Relaxed structures from a DFT study of the reaction Si-O + HF → Si-F + H-O of one molecule with one Si-O bond in amorphous Al2SiO5

They can include metastable forms, forms that only their symmetry keeps from distorting, and reference structures, such as a clean host or a free molecule. Many lattices were held, and may come from another functional. Learned potentials proposed many of the starting structures, and made any amorphous part.

A cell of the film with the gas or its products, at a minimum along the reaction's path (28 Al, 1 F, 1 H, 70 O and 14 Si atoms), relaxed in r2SCAN+rVV10:
114
Lattice="11.0831 -0.0884 0.2983 -0.0924 10.9986 0.2826 0.3009 0.2823 11.0026" pbc="T T T"
Si 1.541 8.506 0.824
Si 3.964 6.328 0.922
O 0.132 1.46 1.009
O 2.432 7.06 0.965
H 1.456 6.213 1.219
Al 6.719 7.712 1.229
O 0.035 8.146 1.175
O 4.724 10.958 1.201
O 8.953 10.579 1.268
Al 9.537 1.246 1.406
Al 1.679 1.975 1.396
F 0.561 5.67 1.379
O 5.096 7.287 1.496
O 9.334 4.827 1.693
O 7.073 3.271 1.836
Al 9.97 6.702 1.821
O 8.395 7.675 1.806
O 2.193 9.569 1.802
O 3.895 5.096 1.935
O 6.644 9.311 2.094
O 1.855 3.538 2.297
Al 8.431 9.357 2.378
O 4.417 2.579 2.517
Si 5.561 10.473 2.521
O 6.575 0.675 2.74
Si 3.436 3.81 2.747
Al 8.482 3.83 2.842
O 2.13 0.95 2.93
Al 6.071 2.302 2.911
O 9.149 2.09 2.958
Al 2.787 10.293 3.235
O 4.444 10.001 3.537
O 9.89 6.599 3.594
Al 0.85 4.216 3.726
O 7.652 5.048 3.835
O 8.874 9.771 3.978
O 1.294 5.83 4.127
O 0.705 2.51 4.34
O 10.023 4.039 4.289
O 3.254 4.051 4.324
Al 0.137 7.074 4.378
Si 1.44 0.928 4.502
Al 10.025 2.161 4.514
O 0.112 8.809 4.465
O 6.605 2.79 4.555
O 10.864 0.295 4.768
Al 9.068 5.557 4.88
O 2.126 10.316 4.923
Si 10.06 9.786 5.03
O 5.289 6.047 5.099
Al 6.57 4.614 5.189
Al 3.934 4.931 5.61
O 3.949 8.242 5.642
O 6.711 8.274 5.692
Al 7.153 1.628 5.794
O 8.942 1.942 5.911
O 6.893 10.934 5.877
O 1.993 1.329 6.02
O 10.146 6.468 6.002
Si 5.297 7.463 6.006
Al 2.513 9.054 6.146
O 5.228 3.96 6.336
O 7.886 5.122 6.264
Si 7.403 9.547 6.452
O 9.189 9.618 6.522
O 2.86 5.372 6.815
O 1.215 7.965 6.757
Si 1.193 1.245 7.417
O 6.707 2.181 7.405
Al 9.29 2.192 7.627
O 5.261 7.01 7.562
Al 10.601 6.977 7.58
O 11.156 2.383 7.821
Si 5.692 3.402 7.828
O 2.782 9.634 7.839
O 0.334 10.831 7.784
O 0.428 5.624 7.921
O 7.194 9.37 8.017
Al 8.063 5.154 8.067
Si 2.054 5.56 8.134
O 9.285 3.842 8.197
O 8.933 6.672 8.429
Al 9.822 10.1 8.382
O 9.107 0.717 8.527
Al 1.456 8.561 8.509
O 4.305 3.072 8.588
O 6.508 4.55 8.562
O 2.159 1.506 8.677
Al 10.998 3.9 8.829
O 10.725 8.307 8.826
O 1.98 4.101 8.946
O 2.535 6.959 8.866
Al 4.402 7.145 9.044
O 4.453 0.488 9.441
Si 2.945 2.761 9.385
Al 3.508 10.05 9.381
O 4.795 8.823 9.578
Al 6.537 9.236 9.577
Al 9.104 7.804 9.86
O 9.109 9.609 9.946
O 2.053 9.275 10.217
Al 8.683 0.256 10.285
O 4.545 6.129 10.421
O 6.808 10.828 10.395
Si 5.605 0.831 10.498
O 6.121 2.334 10.525
O 10.757 4.108 10.511
O 8.168 4.736 10.511
O 7.321 7.929 10.479
O 9.976 6.687 10.93
O 8.783 1.981 10.996
O 2.963 2.548 10.964
Al 7.49 3.22 11.093
Si 9.637 5.083 11.071

A cell of the film with the gas or its products, at a minimum along the reaction's path (28 Al, 1 F, 1 H, 70 O and 14 Si atoms), relaxed in r2SCAN+rVV10:
114
Lattice="11.0831 -0.0884 0.2983 -0.0924 10.9986 0.2826 0.3009 0.2823 11.0026" pbc="T T T"
O 2.754 7.44 0.849
Si 1.559 8.528 0.771
Si 4.05 6.464 0.894
O 0.124 1.551 1.016
O 0.178 7.843 1.201
O 4.656 10.961 1.214
Al 6.703 7.771 1.268
O 8.913 10.667 1.323
Al 9.539 1.32 1.431
Al 1.685 1.943 1.49
O 3.69 5.108 1.676
O 9.462 4.888 1.754
O 5.261 7.071 1.759
O 1.918 9.734 1.77
O 7.133 3.306 1.896
Al 9.834 6.813 1.91
O 8.359 7.821 1.882
O 6.559 9.389 2.096
O 1.795 3.557 2.335
Al 8.314 9.497 2.435
O 4.418 2.743 2.583
Si 5.45 10.504 2.563
Si 3.387 3.951 2.708
O 6.434 0.715 2.808
Al 8.546 3.88 2.898
O 2.128 0.983 3.002
O 9.161 2.119 3.001
Al 6.056 2.384 2.96
Al 2.657 10.269 3.207
O 4.314 9.948 3.506
O 9.792 6.619 3.672
Al 0.878 4.216 3.817
O 7.65 5.035 3.91
O 8.786 9.9 4.018
O 1.217 5.875 4.097
O 10.022 4.042 4.349
O 3.207 4.263 4.294
O 0.711 2.52 4.444
Al 0.074 7.103 4.416
Si 1.423 0.914 4.544
Al 10.019 2.171 4.569
O 6.577 2.798 4.622
O 11.102 8.745 4.68
O 10.838 0.326 4.792
O 2.043 10.276 4.902
Al 9.046 5.533 4.976
Si 10.016 9.828 5.015
O 5.304 6.053 5.201
Al 6.549 4.601 5.262
O 3.923 8.205 5.638
Al 3.895 4.98 5.696
O 6.714 8.303 5.719
Al 7.099 1.627 5.855
O 6.836 10.931 5.948
O 8.903 1.94 5.952
Si 5.3 7.496 6.046
O 1.977 1.227 6.072
O 10.155 6.421 6.075
Al 2.496 9.038 6.12
O 5.171 3.959 6.382
O 7.881 5.055 6.353
Si 7.42 9.559 6.471
O 9.179 9.641 6.497
O 1.113 8.04 6.721
O 2.896 5.351 7.01
O 6.537 2.087 7.444
Si 1.182 1.039 7.452
Al 9.359 2.152 7.641
O 5.303 7.176 7.626
Al 10.602 6.894 7.667
O 2.735 9.798 7.716
O 0.269 10.638 7.846
O 11.188 2.204 7.853
Si 5.591 3.354 7.869
O 0.56 5.603 8.069
O 7.399 9.387 8.078
O 9.38 3.788 8.242
Al 8.067 5.056 8.166
Si 2.168 5.901 8.287
Al 1.279 8.888 8.413
Al 9.647 10.038 8.389
O 9.066 0.703 8.536
O 8.92 6.58 8.513
O 4.165 3.053 8.592
O 6.509 4.418 8.624
O 2.258 0.99 8.683
O 2.576 7.422 8.7
O 10.59 8.291 8.814
Al 11.106 3.787 8.897
Al 4.38 7.487 9.049
O 1.662 3.232 9.267
Al 3.321 10.339 9.294
O 4.358 0.763 9.549
Si 3.1 2.219 9.501
O 4.756 9.2 9.469
Al 6.521 9.372 9.572
F 2.616 5.282 9.693
Al 9.024 7.835 9.871
H 1.63 3.753 10.089
O 9.114 9.652 10.059
O 1.913 9.459 10.174
Al 8.687 0.31 10.318
O 4.804 6.507 10.379
O 6.776 10.962 10.388
O 10.797 4.256 10.542
O 7.252 8.06 10.511
Si 5.599 0.931 10.595
O 8.19 4.777 10.56
O 6.09 2.428 10.676
O 8.802 2.047 10.994
O 9.852 6.79 11.024
O 3.052 2.289 11.112
Al 7.506 3.28 11.149
Si 9.65 5.174 11.113

A cell of the film after the reaction (28 Al, 1 F, 1 H, 70 O and 14 Si atoms), relaxed in r2SCAN+rVV10:
114
Lattice="11.0831 -0.0884 0.2983 -0.0924 10.9986 0.2826 0.3009 0.2823 11.0026" pbc="T T T"
O 2.521 7.25 0.867
Si 1.477 8.489 0.861
O 0.102 1.446 1.017
Si 3.929 6.452 0.983
Al 6.609 7.806 1.306
O 0.033 7.954 1.302
O 8.881 10.61 1.345
O 4.676 10.956 1.287
Al 9.516 1.258 1.462
Al 1.646 1.909 1.465
O 5.059 7.314 1.724
O 9.464 4.891 1.763
O 7.151 3.31 1.912
O 3.807 5.149 1.917
Al 9.77 6.791 1.945
O 8.278 7.762 1.88
O 1.995 9.618 1.876
O 6.565 9.384 2.203
O 1.806 3.522 2.264
Al 8.328 9.433 2.471
O 4.442 2.679 2.584
Si 5.488 10.536 2.636
Si 3.384 3.857 2.703
O 6.518 0.734 2.833
Al 8.571 3.874 2.922
O 2.098 0.969 3.018
O 9.177 2.108 3.024
Al 6.088 2.385 2.983
Al 2.697 10.287 3.269
O 4.354 10.064 3.625
O 9.693 6.67 3.72
Al 0.973 4.212 3.802
O 1.147 5.909 3.837
O 7.64 5.007 3.937
O 8.848 9.844 4.036
O 3.078 4.104 4.289
O 0.717 2.53 4.447
O 10.012 4.05 4.366
Si 1.42 0.929 4.584
Al 10.028 2.198 4.598
O 0.055 8.811 4.577
O 6.561 2.797 4.662
Al 11.132 7.003 4.676
O 10.846 0.321 4.843
Al 9.029 5.524 5.004
O 2.073 10.309 4.97
Si 10.032 9.82 5.084
O 5.309 6.057 5.172
Al 6.542 4.596 5.293
Al 3.874 4.979 5.563
O 4.058 8.348 5.716
O 6.771 8.238 5.793
Al 7.141 1.611 5.86
O 8.938 1.944 6
O 6.843 10.913 5.959
O 1.939 1.251 6.131
O 10.179 6.403 6.093
Si 5.332 7.466 6.102
O 2.589 5.798 6.245
Al 2.632 9.152 6.201
O 5.089 3.993 6.412
O 7.859 5.059 6.396
Si 7.405 9.545 6.521
O 9.156 9.658 6.552
O 1.381 7.916 6.789
O 6.579 2.126 7.42
Si 1.177 1.049 7.53
Si 2.029 6.463 7.566
Al 9.383 2.178 7.71
O 5.251 7.089 7.666
Al 10.364 6.765 7.755
O 2.704 9.868 7.822
Si 5.586 3.337 7.866
O 0.267 10.628 7.9
O 11.196 2.218 7.976
O 0.588 5.676 7.963
O 7.328 9.374 8.124
O 9.433 3.845 8.246
Al 8.028 4.999 8.226
Al 9.635 10.036 8.403
F 3.295 5.453 8.467
Al 1.239 8.934 8.523
O 9.047 0.696 8.562
O 4.248 2.904 8.631
O 8.786 6.573 8.575
O 6.464 4.404 8.661
O 10.563 8.262 8.705
O 2.161 1.055 8.814
O 2.435 7.479 8.831
Al 11.247 3.874 8.909
H 2.485 4.339 9.039
O 1.925 3.521 9.067
Al 4.239 7.168 9.101
Al 3.345 10.191 9.438
Si 3.055 2.265 9.515
O 4.361 0.62 9.593
O 4.669 8.967 9.557
Al 6.402 9.268 9.588
Al 8.957 7.832 9.934
O 9.146 9.617 10.071
Al 8.656 0.259 10.341
O 1.845 9.476 10.288
O 6.75 10.856 10.424
O 10.848 4.269 10.541
O 4.681 6.314 10.514
Si 5.59 0.863 10.622
O 8.219 4.722 10.558
O 7.212 8.025 10.554
O 6.112 2.355 10.686
O 8.795 1.998 11.024
O 9.859 6.775 11.016
O 3.037 2.272 11.113
Si 9.677 5.15 11.114
Al 7.51 3.235 11.171

A cell of the film after the gas was taken out (28 Al, 70 O and 14 Si atoms), relaxed in r2SCAN+rVV10:
112
Lattice="11.0831 -0.0884 0.2983 -0.0924 10.9986 0.2826 0.3009 0.2823 11.0026" pbc="T T T"
O 4.748 -0.002 0.926
O 0.128 1.461 0.945
Si 4.066 6.248 0.902
O 2.669 7.073 0.897
Si 1.631 8.312 0.874
Al 6.721 7.755 1.221
O 0.176 7.789 1.252
O 8.912 10.62 1.29
Al 9.539 1.278 1.4
Al 1.66 1.968 1.39
O 5.231 7.098 1.586
O 9.474 4.874 1.733
O 8.369 7.806 1.837
O 7.106 3.286 1.871
O 3.976 4.962 1.855
Al 9.819 6.773 1.876
O 2.098 9.478 1.864
O 6.554 9.348 2.086
O 1.83 3.544 2.274
Al 8.314 9.475 2.435
Si 5.486 10.516 2.53
O 6.557 0.683 2.734
O 4.402 2.537 2.661
Si 3.419 3.786 2.737
O 2.079 0.932 2.93
Al 6.09 2.321 2.944
Al 8.539 3.862 2.857
O 9.191 2.122 2.962
Al 2.711 10.258 3.249
O 9.781 6.651 3.634
O 4.382 10.04 3.552
Al 0.953 4.229 3.794
O 7.665 5.046 3.844
O 1.247 5.909 3.992
O 8.825 9.847 4.019
O 3.12 4.128 4.3
O 10.044 4.065 4.327
Al 0.09 7.118 4.331
O 0.724 2.527 4.367
Si 1.435 0.934 4.524
Al 10.04 2.203 4.539
O 0.06 8.845 4.479
O 6.615 2.803 4.583
O 10.847 0.332 4.798
Al 9.067 5.56 4.917
O 2.092 10.322 4.957
O 5.272 6.059 5.095
Si 10.025 9.833 5.058
Al 6.566 4.628 5.187
Al 3.914 4.942 5.594
O 3.934 8.264 5.671
O 6.695 8.294 5.701
Al 7.156 1.645 5.819
O 8.943 1.973 5.93
O 6.878 10.957 5.884
O 2.008 1.352 6.035
O 10.181 6.462 6.011
Si 5.283 7.476 6.015
Al 2.501 9.075 6.194
O 5.205 3.974 6.331
O 7.872 5.146 6.273
Si 7.379 9.57 6.466
O 9.167 9.647 6.55
O 2.816 5.362 6.785
O 1.215 7.974 6.794
Si 1.194 1.276 7.425
O 6.689 2.196 7.418
Al 9.299 2.228 7.643
O 5.262 7.01 7.565
Al 10.622 7.004 7.581
O 11.16 2.423 7.83
Si 5.682 3.422 7.83
O 0.315 10.878 7.765
O 0.435 5.652 7.948
O 2.755 9.646 7.891
O 7.161 9.402 8.028
Al 8.06 5.184 8.065
Si 2.065 5.565 8.136
O 9.284 3.876 8.225
O 8.932 6.699 8.426
Al 9.82 10.142 8.389
O 9.092 0.756 8.537
O 4.304 3.086 8.6
O 6.519 4.556 8.565
Al 1.464 8.535 8.568
O 2.148 1.524 8.695
Al 11.003 3.933 8.847
O 10.722 8.326 8.848
O 2.575 6.941 8.876
O 1.983 4.111 8.954
Al 4.435 7.136 9.07
Si 2.945 2.772 9.399
Al 3.475 10.035 9.445
O 4.432 0.488 9.451
O 4.785 8.826 9.607
Al 6.509 9.279 9.587
Al 9.086 7.849 9.842
O 9.11 9.654 9.952
Al 8.665 0.293 10.29
O 2.031 9.217 10.269
O 4.694 6.083 10.392
O 6.786 10.864 10.418
Si 5.573 0.861 10.513
O 10.777 4.181 10.528
O 7.319 7.986 10.477
O 6.102 2.36 10.568
O 8.168 4.764 10.587
O 8.783 2.018 10.994
O 2.974 2.553 10.978
O 9.889 6.747 10.972
Al 7.481 3.242 11.121
Si 9.644 5.133 11.095

A cell of the film after the gas was taken out (28 Al, 70 O and 14 Si atoms), relaxed in r2SCAN+rVV10:
112
Lattice="11.0831 -0.0884 0.2983 -0.0924 10.9986 0.2826 0.3009 0.2823 11.0026" pbc="T T T"
Si 1.461 8.493 0.846
Si 3.836 6.389 0.894
O 2.423 7.193 0.868
O 4.737 -0.005 0.955
O 0.116 1.464 1.011
O -0.016 8.019 1.226
Al 1.654 1.973 1.438
Al 6.532 7.8 1.36
O 8.919 10.559 1.362
Al 9.537 1.23 1.483
O 4.965 7.273 1.617
O 9.482 4.899 1.765
O 3.784 5.096 1.846
O 2.004 9.61 1.85
O 7.17 3.314 1.923
Al 9.767 6.824 1.949
O 8.216 7.737 1.943
O 6.506 9.374 2.224
O 1.796 3.549 2.348
Al 8.274 9.433 2.503
O 4.441 2.678 2.622
Si 5.451 10.574 2.591
O 6.528 0.741 2.768
Si 3.395 3.872 2.755
Al 8.591 3.871 2.925
O 2.065 0.992 3.006
O 9.199 2.1 3.037
Al 6.101 2.386 2.983
Al 2.67 10.324 3.233
O 4.326 10.128 3.599
O 9.863 6.643 3.702
Al 0.898 4.199 3.863
O 7.669 5.039 3.927
O 8.774 9.871 4.071
O 1.19 5.836 4.237
O 3.179 4.154 4.339
O 10.017 4.046 4.376
O 0.712 2.524 4.498
Al 0.118 7.144 4.54
Si 1.41 0.924 4.59
Al 10.022 2.174 4.629
O 6.635 2.779 4.649
O 11.089 8.784 4.843
O 10.82 0.334 4.856
O 2.064 10.299 4.937
Al 9.05 5.567 4.974
Si 9.973 9.848 5.102
O 5.338 6.018 5.208
Al 6.597 4.567 5.296
Al 3.958 4.899 5.673
O 4.136 8.345 5.667
O 6.814 8.216 5.828
Al 7.156 1.607 5.895
O 8.946 1.926 6.032
O 6.815 10.917 5.961
O 1.957 1.214 6.132
O 10.008 6.574 6.097
Si 5.374 7.439 6.107
Al 2.669 9.103 6.104
O 1.519 7.685 6.316
O 5.21 3.905 6.412
O 7.899 5.045 6.395
Si 7.366 9.56 6.567
O 9.127 9.688 6.6
O 2.924 5.41 6.889
Si 1.864 6.452 7.356
O 6.668 2.115 7.489
Si 1.228 1.106 7.563
O 5.224 7.045 7.661
Al 9.382 2.16 7.75
O 0.446 5.702 7.768
Al 10.211 6.793 7.764
O 2.679 9.738 7.772
Si 5.635 3.312 7.913
O 11.191 2.215 7.96
O 0.347 10.675 8.024
O 7.182 9.395 8.15
Al 8.025 4.984 8.225
O 9.421 3.838 8.269
Al 9.74 10.019 8.409
O 10.719 8.289 8.504
O 9.099 0.652 8.596
O 8.689 6.622 8.621
Al 1.269 8.955 8.624
O 4.286 2.933 8.669
O 6.472 4.426 8.685
O 2.369 7.316 8.667
O 2.323 1.114 8.782
O 1.871 3.673 8.913
Al 11.28 3.922 8.876
Al 4.191 7.262 9.041
O 4.653 0.482 9.407
Si 2.91 2.607 9.449
Al 3.348 10.321 9.351
O 4.577 8.952 9.547
Al 6.294 9.354 9.627
Al 8.749 7.801 10.019
O 9.18 9.521 10.026
O 1.891 9.469 10.263
Al 8.714 0.208 10.356
O 4.466 6.247 10.386
O 10.866 4.373 10.498
O 6.844 10.836 10.534
Si 5.646 0.873 10.581
O 8.221 4.717 10.579
O 7.082 8.069 10.6
O 6.154 2.366 10.678
O 8.831 1.968 11.048
O 3.003 2.37 11.04
O 9.782 6.81 11.025
Si 9.675 5.172 11.12
Al 7.553 3.214 11.189
